Relaxed structures: Fm-3m Ni(110) on Pnma CaH2(001)

5 cells of Ni(110) on 2 of CaH2(001), with [001] along [010]; the film is strained by +2.1% and −4.0% in the plane and +1.1% along its normal. The learned potential PET-MAD placed the film on the substrate, for up to three pairs of terminations. DFT then relaxed up to 6 Å on each side of the interface, with the rest of the substrate held and the rest of the film rigid, and the same atoms of each slab alone.

The interface (Ca24H48Ni50), relaxed in r2SCAN+rVV10:
122
Lattice="3.5428 0 0 0 11.7693 0 0 0 44.8" pbc="T T F"
H 2.654 3.159 6.655
H 2.654 9.043 6.655
H 0.883 0.756 7.114
Ca 0.887 4.405 7.142
H 0.883 6.64 7.114
Ca 0.887 10.289 7.142
H 2.657 5.096 8.274
H 2.657 10.98 8.274
Ca 2.656 1.442 8.383
Ca 2.656 7.327 8.383
H 0.883 3.072 8.982
H 0.883 8.957 8.982
H 0.887 0.136 9.894
H 0.887 6.021 9.894
Ca 2.657 4.358 10.35
Ca 2.657 10.242 10.35
H 2.657 2.085 10.59
H 2.657 7.969 10.59
H 0.886 3.787 11.545
H 0.886 9.672 11.545
Ca 0.886 1.533 11.817
Ca 0.886 7.417 11.817
H 2.657 5.726 12.246
H 2.657 11.611 12.246
H 2.657 2.784 13.251
H 2.657 8.668 13.251
Ca 0.886 4.475 13.68
Ca 0.886 10.36 13.68
H 0.886 0.845 13.952
H 0.886 6.73 13.952
H 2.657 5.04 14.926
H 2.657 10.924 14.926
Ca 2.657 1.41 15.198
Ca 2.657 7.294 15.198
H 0.886 3.101 15.628
H 0.886 8.985 15.628
H 0.886 0.158 16.632
H 0.886 6.043 16.632
Ca 2.657 4.352 17.061
Ca 2.657 10.237 17.061
H 2.657 2.097 17.334
H 2.657 7.982 17.334
H 0.886 3.787 18.308
H 0.886 9.672 18.308
Ca 0.886 1.533 18.58
Ca 0.886 7.417 18.58
H 2.657 5.726 19.009
H 2.657 11.611 19.009
H 2.657 2.784 20.014
H 2.657 8.668 20.014
Ca 0.886 4.475 20.443
Ca 0.886 10.36 20.443
H 0.887 0.843 20.696
H 0.885 6.732 20.695
H 2.667 4.999 21.654
H 2.658 10.915 21.657
Ca 2.66 1.393 21.894
Ca 2.655 7.25 21.916
H 0.912 3.103 22.432
H 0.886 9.031 22.447
H 0.929 5.894 23.291
H 0.891 11.736 23.379
Ca 2.767 4.311 23.832
Ca 2.661 10.216 23.796
H 2.693 2.026 23.939
H 2.658 7.991 23.931
Ca 0.88 1.472 25.235
Ca 0.872 7.309 25.236
H 2.672 5.868 25.409
H 1.759 3.503 25.592
H 2.629 11.727 25.809
H 2.574 9.047 25.879
Ni 2.585 10.401 26.831
Ni 2.508 3.32 26.978
Ni 2.603 5.716 26.996
Ni 2.598 0.911 27.2
Ni 2.601 8.116 27.214
Ni 0.798 2.156 28.225
Ni 0.797 4.51 28.188
Ni 0.823 6.865 28.236
Ni 0.828 9.247 28.261
Ni 0.822 11.547 28.258
Ni 2.575 3.334 29.425
Ni 2.588 5.681 29.419
Ni 2.592 10.396 29.445
Ni 2.585 0.986 29.523
Ni 2.593 8.034 29.531
Ni 0.814 2.162 30.704
Ni 0.814 4.509 30.675
Ni 0.819 6.857 30.708
Ni 0.82 9.219 30.71
Ni 0.818 11.571 30.71
Ni 2.591 0.983 31.941
Ni 2.589 3.336 31.911
Ni 2.591 5.682 31.911
Ni 2.591 8.036 31.944
Ni 2.592 10.395 31.918
Ni 0.819 2.155 33.137
Ni 0.819 4.509 33.137
Ni 0.819 6.863 33.137
Ni 0.819 9.217 33.137
Ni 0.819 11.571 33.137
Ni 2.591 0.978 34.377
Ni 2.591 3.332 34.377
Ni 2.591 5.686 34.377
Ni 2.591 8.04 34.377
Ni 2.591 10.394 34.377
Ni 0.819 2.155 35.616
Ni 0.819 4.509 35.616
Ni 0.819 6.863 35.616
Ni 0.819 9.217 35.616
Ni 0.819 11.571 35.616
Ni 2.591 0.978 36.855
Ni 2.591 3.332 36.855
Ni 2.591 5.686 36.855
Ni 2.591 8.04 36.855
Ni 2.591 10.394 36.855
Ni 0.819 2.155 38.095
Ni 0.819 4.509 38.095
Ni 0.819 6.863 38.095
Ni 0.819 9.217 38.095
Ni 0.819 11.571 38.095

The strained slab of Fm-3m Ni(110) alone (Ni50), relaxed in r2SCAN+rVV10:
50
Lattice="3.5428 0 0 0 11.7693 0 0 0 25.6" pbc="T T F"
Ni 2.597 0.979 7.387
Ni 2.597 3.333 7.387
Ni 2.597 5.687 7.387
Ni 2.597 8.041 7.387
Ni 2.597 10.394 7.387
Ni 0.826 2.156 8.489
Ni 0.826 4.51 8.489
Ni 0.826 6.864 8.489
Ni 0.826 9.217 8.489
Ni 0.826 11.571 8.489
Ni 2.597 0.979 9.737
Ni 2.597 3.333 9.737
Ni 2.597 5.687 9.737
Ni 2.597 8.04 9.737
Ni 2.597 10.394 9.737
Ni 0.826 2.156 10.976
Ni 0.826 4.51 10.976
Ni 0.826 6.864 10.976
Ni 0.826 9.217 10.976
Ni 0.826 11.571 10.976
Ni 2.597 0.979 12.194
Ni 2.597 3.333 12.194
Ni 2.597 5.687 12.194
Ni 2.597 8.04 12.194
Ni 2.597 10.394 12.194
Ni 0.826 2.156 13.42
Ni 0.826 4.51 13.42
Ni 0.826 6.864 13.42
Ni 0.826 9.217 13.42
Ni 0.826 11.571 13.42
Ni 2.597 0.979 14.659
Ni 2.597 3.333 14.659
Ni 2.597 5.687 14.659
Ni 2.597 8.041 14.659
Ni 2.597 10.394 14.659
Ni 0.826 2.156 15.898
Ni 0.826 4.51 15.898
Ni 0.826 6.864 15.898
Ni 0.826 9.217 15.898
Ni 0.826 11.571 15.898
Ni 2.597 0.979 17.138
Ni 2.597 3.333 17.138
Ni 2.597 5.687 17.138
Ni 2.597 8.041 17.138
Ni 2.597 10.394 17.138
Ni 0.826 2.156 18.377
Ni 0.826 4.51 18.377
Ni 0.826 6.864 18.377
Ni 0.826 9.217 18.377
Ni 0.826 11.571 18.377
